Relaxed point defects in Nb2N3 (Pnma)

Each is one defect in a periodic cell, named by the atoms that it adds and removes. Nearby atoms may have rearranged, and its site needn't be the most stable one. Unless it was free, the lattice is the bulk crystal's, which may come from another functional.

Pt in place of one Nb atom (N48Nb31Pt), relaxed in r2SCAN:
80
Lattice="0 5.9773 8.1263 0 5.9773 -8.1263 -8.2305 -5.9773 0" pbc="T T T"
N -1.078 5.122 -7.793
Pt -7.612 0.747 -6.444
N -1.836 3.738 -5.672
Nb -3.964 3.721 -5.595
N -7.852 -0.797 -5.011
N -7.852 2.291 -5.011
N -5.15 2.222 -4.479
Nb -1.6 2.241 -4.073
Nb -1.607 5.228 -4.087
Nb -6.605 3.74 -3.95
Nb -6.593 0.747 -3.801
N -3.116 0.747 -3.677
N -3.134 3.728 -3.685
N -3.135 6.724 -3.682
N -0.389 3.746 -3.018
N -0.409 6.724 -3.01
Nb -4.294 -0.724 -2.558
Nb -4.294 2.219 -2.558
Nb -4.3 5.202 -2.578
N -6.415 5.242 -2.435
N -6.413 -0.752 -2.345
N -6.413 2.246 -2.345
N -2.282 2.23 -1.679
N -2.287 5.215 -1.658
N -2.287 8.234 -1.658
Nb -0.201 2.245 -1.513
Nb -0.184 5.238 -1.503
Nb -0.184 8.211 -1.503
N -4.476 6.724 -1.094
N -4.508 -2.243 -1.042
N -4.464 0.747 -0.982
N -4.508 3.737 -1.042
N -7.264 -2.272 -0.383
N -7.245 0.747 -0.367
N -7.264 3.766 -0.383
Nb -2.554 3.753 -0.065
Nb -2.529 6.724 -0.065
Nb -2.554 9.696 -0.065
Nb -5.729 -3.734 -0.01
Nb -5.711 -0.754 0.01
Nb -2.478 0.747 0.026
Nb -5.711 2.248 0.01
Nb -5.729 5.228 -0.01
N -1.078 2.35 0.334
N -1.005 5.242 0.391
N -1.005 8.207 0.391
N -3.749 -0.753 1.032
N -3.749 2.247 1.032
N -3.701 5.229 1.011
N -3.701 8.22 1.011
N -5.683 6.724 1.412
Nb -8.092 -2.362 1.547
Nb -8.078 0.747 1.528
Nb -8.092 3.856 1.547
N -5.919 -2.262 1.559
N -5.995 0.747 1.644
N -5.919 3.756 1.559
N -1.852 0.747 2.411
Nb -3.945 0.747 2.539
N -1.836 3.734 2.454
Nb -3.964 3.751 2.531
N -1.816 6.724 2.469
Nb -3.917 6.724 2.553
N -7.858 -0.783 3.017
N -7.858 2.277 3.017
N -5.121 -0.75 3.648
N -5.121 2.244 3.648
N -5.15 5.25 3.648
Nb -6.658 0.747 4.042
Nb -1.607 2.244 4.039
Nb -1.6 5.231 4.054
Nb -6.605 3.732 4.176
N -3.134 3.743 4.442
N -0.389 3.726 5.108
N -0.362 6.724 5.081
Nb -4.3 2.27 5.548
N -6.415 2.23 5.691
N -2.282 5.242 6.447
Nb -0.201 5.227 6.614
N -7.255 0.747 7.738
